Relaxed point defects in Be2GaCuS4 (I-4)

Each is one defect in a periodic cell, named by the atoms that it adds and removes. Nearby atoms may have rearranged, and its site needn't be the most stable one. Unless it was free, the lattice is the bulk crystal's, which may come from another functional.

P in place of one S atom (Be12Cu6Ga6PS23, charge +1), relaxed in r2SCAN:
48
Lattice="2.5433 -7.6299 -5.0519 2.5433 7.6299 -5.0519 7.6299 -2.5433 5.0519" pbc="T T T"
Be 5.101 -2.49 -7.644
Cu 7.644 0.049 -7.491
Be 5.144 2.461 -7.172
S 3.881 -3.639 -6.43
S 6.341 -1.362 -6.344
S 3.762 1.356 -6.209
Ga 5.109 -5.038 -5.076
Be 2.684 -2.58 -5.111
Be 7.635 -2.535 -5.066
Ga 10.167 -0.107 -5.103
Ga 5.082 -0.038 -4.973
Be 2.521 2.544 -4.995
Be 7.635 2.528 -4.996
Ga 5.059 5.109 -5.03
P 3.376 -6.073 -3.907
S 6.527 -3.793 -3.783
S 11.553 -3.792 -3.817
S 8.772 -1.286 -3.763
S 3.678 3.83 -3.777
S 3.674 -1.323 -3.735
S 6.502 1.259 -3.747
Be 7.555 5.1 -2.574
Be 7.658 -5.072 -2.536
Cu 5.116 -2.566 -2.511
Cu 10.168 -2.564 -2.501
Be 2.552 0.002 -2.531
Be 7.626 -0.018 -2.519
Cu 5.079 2.546 -2.531
Cu 9.935 2.75 -2.291
S 8.859 -9.06 -1.401
S 1.28 -1.116 -1.283
S 6.365 -1.144 -1.264
S 3.816 1.141 -1.285
S 8.905 1.1 -1.269
S 6.336 3.965 -1.296
S 6.39 -6.187 -1.237
S 8.929 -4.003 -1.227
S 3.862 -3.916 -1.173
Be 10.068 5.095 -0.082
Ga 7.657 -2.541 0.002
Be 5.084 0.02 -0.024
Ga 7.605 2.549 -0.012
S 9.488 -6.84 1.115
S 6.201 -3.789 1.262
S 9.035 -1.278 1.3
S 3.885 -1.193 1.262
S 6.21 1.277 1.261
Cu 7.631 0.027 2.506

P in place of one S atom (Be32Cu16Ga16PS63, charge -1), relaxed in r2SCAN:
128
Lattice="0 -10.1733 -10.1038 -10.1733 0 -10.1038 10.1733 0 -10.1038" pbc="T T T"
S -1.3 -8.745 -26.516
Ga -0.001 -10.162 -25.289
Be -2.549 -7.633 -25.245
S -3.68 -8.903 -23.978
S 1.411 -8.902 -23.991
S -1.418 -6.348 -23.979
Be -7.618 -10.165 -22.713
Be 2.542 -10.168 -22.738
Cu 0.002 -7.627 -22.745
S -6.348 -9.028 -21.489
S -1.269 -9.037 -21.485
S 3.818 -9.038 -21.484
S -3.818 -6.211 -21.485
S 1.27 -6.214 -21.484
S -1.27 -3.953 -21.486
Be -10.162 -10.154 -20.193
Be -5.107 -10.16 -20.216
Be -0.003 -10.17 -20.205
Be 5.091 -10.168 -20.203
Ga -2.554 -7.628 -20.21
Ga 2.547 -7.624 -20.211
Be -5.095 -5.093 -20.196
Be 0.001 -5.077 -20.205
Ga -2.545 -2.544 -20.2
Ga -7.712 -7.696 -20.135
S -6.208 -6.357 -18.951
P -9.08 -8.945 -18.879
S -3.958 -8.895 -18.932
S 1.13 -8.892 -18.934
S 6.222 -8.892 -18.937
S -1.132 -6.356 -18.936
S 3.958 -6.357 -18.932
S -3.964 -3.811 -18.932
S 1.132 -3.805 -18.935
S -1.146 -1.288 -18.936
Cu -7.647 -10.161 -17.712
Cu -2.545 -10.168 -17.692
Cu 2.545 -10.168 -17.69
Cu 7.637 -10.168 -17.688
Be -5.103 -7.615 -17.689
Be -0.002 -7.622 -17.679
Be 5.094 -7.627 -17.681
Cu -7.622 -5.098 -17.697
Cu -2.546 -5.083 -17.689
Cu 2.542 -5.08 -17.692
Be -5.087 -2.542 -17.676
Be -0.002 -2.534 -17.679
S -6.358 -8.762 -16.429
S -1.275 -8.756 -16.43
S 3.814 -8.755 -16.43
S -8.905 -6.483 -16.424
S -3.812 -6.495 -16.429
S 1.275 -6.493 -16.43
S 6.36 -6.493 -16.425
S -6.364 -3.673 -16.432
S -1.277 -3.673 -16.429
S 3.81 -3.669 -16.431
S -3.812 -1.408 -16.43
S 1.28 -1.426 -16.419
Ga -5.093 -10.157 -15.164
Ga 0.003 -10.168 -15.152
Be -7.634 -7.624 -15.165
Ga -10.164 -5.087 -15.157
Ga -5.087 -5.085 -15.159
Ga -0.001 -5.08 -15.152
Ga 5.081 -5.083 -15.157
Be -7.627 -2.541 -15.151
Be -2.542 -2.537 -15.15
Ga -5.085 0.001 -15.154
Be -2.544 -7.622 -15.149
Be 2.543 -7.626 -15.147
Be 2.535 -2.541 -15.148
S -3.672 -8.898 -13.88
S 1.415 -8.901 -13.877
S -6.5 -6.35 -13.881
S -1.411 -6.351 -13.879
S 3.671 -6.348 -13.879
S -8.758 -3.811 -13.88
S -3.675 -3.814 -13.882
S 1.415 -3.816 -13.879
S 6.5 -3.812 -13.882
S -6.501 -1.265 -13.883
S -1.41 -1.26 -13.885
S 3.674 -1.262 -13.884
Be -2.547 -10.163 -12.627
Cu -5.085 -7.624 -12.638
Cu 0.008 -7.619 -12.624
Cu 5.084 -7.622 -12.635
Be -7.626 -5.077 -12.627
Be -2.545 -5.083 -12.626
Be 2.534 -5.086 -12.616
Be 7.629 -5.083 -12.626
Cu -5.088 -2.539 -12.637
Cu 0 -2.538 -12.642
Cu 5.086 -2.538 -12.639
Be -2.545 -0.001 -12.629
S -1.278 -9.045 -11.4
S -3.816 -6.217 -11.377
S 1.28 -6.199 -11.385
S -6.356 -3.949 -11.373
S -1.269 -3.947 -11.383
S 3.823 -3.949 -11.38
S -8.909 -1.14 -11.399
S -3.818 -1.129 -11.378
S 1.268 -1.126 -11.379
S 6.353 -1.13 -11.379
Ga -2.511 -7.629 -10.109
Be -5.083 -5.082 -10.104
Be 0.006 -5.097 -10.113
Ga -7.635 -2.514 -10.107
Ga -2.547 -2.544 -10.111
Ga 2.542 -2.548 -10.106
S -1.144 -6.335 -8.828
S -3.955 -3.81 -8.829
S 1.131 -3.812 -8.828
S -6.206 -1.277 -8.824
S -1.131 -1.273 -8.83
S 3.956 -1.271 -8.829
Be 0.002 -7.636 -7.585
Cu -2.547 -5.078 -7.584
Be -5.088 -2.539 -7.585
Be 0.002 -2.544 -7.578
S -1.276 -3.668 -6.324
S -3.815 -1.408 -6.328
S 1.276 -1.409 -6.328
Be -2.545 -2.536 -5.052
S -1.418 -1.263 -3.78
Cu -0.005 -2.542 -2.541

P in place of one S atom (Be32Cu16Ga16PS63, atomic moments summing to 0.7 μB), relaxed in r2SCAN:
128
Lattice="0 -10.1733 -10.1038 -10.1733 0 -10.1038 10.1733 0 -10.1038" pbc="T T T"
Be 0.01 -7.637 -27.703
S -1.309 -8.75 -26.501
Ga -0.032 -10.151 -25.245
Be 2.53 -7.608 -25.242
S -3.679 -8.906 -23.978
S 1.41 -8.902 -23.982
S -1.42 -6.349 -23.976
Be -7.619 -10.17 -22.726
Be 2.539 -10.169 -22.726
Cu -0.004 -7.626 -22.738
S -6.341 -9.032 -21.497
S -1.269 -9.042 -21.482
S 3.817 -9.041 -21.48
S -3.819 -6.213 -21.486
S 1.268 -6.217 -21.482
S -1.273 -3.957 -21.487
Be -5.086 -10.154 -20.23
Be -0.001 -10.172 -20.203
Ga -7.644 -7.673 -20.154
Ga -2.546 -7.625 -20.215
Ga 2.542 -7.628 -20.207
Be -0.006 -5.087 -20.208
Be 5.091 -5.092 -20.202
Be 0.014 -0.04 -20.187
P -9.072 -8.919 -18.877
S -3.956 -8.895 -18.937
S 1.13 -8.897 -18.931
S 6.219 -8.901 -18.931
S -1.132 -6.36 -18.934
S 3.957 -6.361 -18.93
S -6.2 -6.344 -18.946
S -3.962 -3.812 -18.932
S 1.125 -3.813 -18.936
S -1.158 -1.298 -18.936
Cu -2.541 -10.169 -17.698
Be -5.079 -7.601 -17.701
Be -0.002 -7.628 -17.679
Be 5.088 -7.633 -17.679
Cu -7.621 -5.095 -17.692
Cu -2.547 -5.087 -17.694
Cu 2.54 -5.086 -17.693
Be -0.03 -2.558 -17.694
Be -5.087 -2.544 -17.676
Cu 2.552 -0.02 -17.657
S -1.275 -8.761 -16.43
S 3.812 -8.762 -16.431
S -6.367 -8.728 -16.439
S -8.9 -6.471 -16.4
S -3.809 -6.497 -16.427
S 1.275 -6.497 -16.431
S 6.358 -6.495 -16.43
S -6.361 -3.675 -16.429
S -1.282 -3.681 -16.426
S 3.805 -3.666 -16.437
S -3.811 -1.413 -16.427
S 1.231 -1.408 -16.432
Ga -5.086 -10.17 -15.159
Be -2.541 -7.628 -15.153
Be 2.543 -7.631 -15.152
Ga -5.085 -5.083 -15.157
Ga -0.002 -5.09 -15.156
Ga 5.082 -5.084 -15.159
Be -7.627 -2.543 -15.151
Be 2.541 -2.543 -15.153
Be 7.612 -7.623 -15.132
Ga 10.17 -5.075 -15.141
Be -2.547 -2.544 -15.148
S -3.678 -8.902 -13.882
S 1.416 -8.905 -13.88
S -6.493 -6.354 -13.872
S -1.412 -6.358 -13.877
S 3.671 -6.35 -13.885
S -8.755 -3.812 -13.876
S -3.671 -3.819 -13.876
S 1.411 -3.812 -13.884
S 6.497 -3.813 -13.887
S -6.499 -1.27 -13.882
S -1.416 -1.273 -13.869
S 3.665 -1.26 -13.889
Cu -5.081 -7.628 -12.628
Cu 0.004 -7.627 -12.633
Cu 5.088 -7.619 -12.644
Be -7.629 -5.085 -12.626
Be -2.541 -5.09 -12.622
Be 2.542 -5.088 -12.623
Be 7.624 -5.083 -12.627
Cu -5.087 -2.544 -12.639
Cu 0 -2.547 -12.63
Cu 5.083 -2.538 -12.646
Be -2.548 0.001 -12.623
S -1.254 -9.053 -11.376
S -3.807 -6.226 -11.368
S 1.288 -6.226 -11.378
S -6.347 -3.962 -11.379
S -1.262 -3.965 -11.372
S 3.821 -3.948 -11.385
S -8.907 -1.148 -11.402
S -3.816 -1.136 -11.377
S 1.268 -1.131 -11.376
S 6.35 -1.129 -11.384
Ga -2.522 -7.643 -10.098
Be 0.018 -5.106 -10.102
Be 5.087 -5.083 -10.103
Ga -7.647 -2.555 -10.134
Ga 7.616 -2.554 -10.11
Ga -2.536 -2.546 -10.108
Ga 2.545 -2.549 -10.104
Be 5.087 -0.001 -10.098
S -6.222 -1.276 -8.859
S -1.108 -6.379 -8.818
S -3.954 -3.814 -8.828
S 1.135 -3.817 -8.827
S -1.128 -1.276 -8.829
S 3.957 -1.276 -8.828
Cu -2.533 -5.096 -7.589
Be -5.088 -2.545 -7.581
Be 0.006 -2.546 -7.578
Cu 2.545 0 -7.586
Cu 7.633 0 -7.581
S -1.275 -3.672 -6.329
S -3.818 -1.405 -6.339
S 1.278 -1.414 -6.329
Be -2.547 -2.54 -5.056
Ga 0.006 0 -5.054
Ga 5.087 -0.001 -5.052
S -1.418 -1.267 -3.785
Cu -0.011 -2.549 -2.545
Be -2.539 0 -2.521
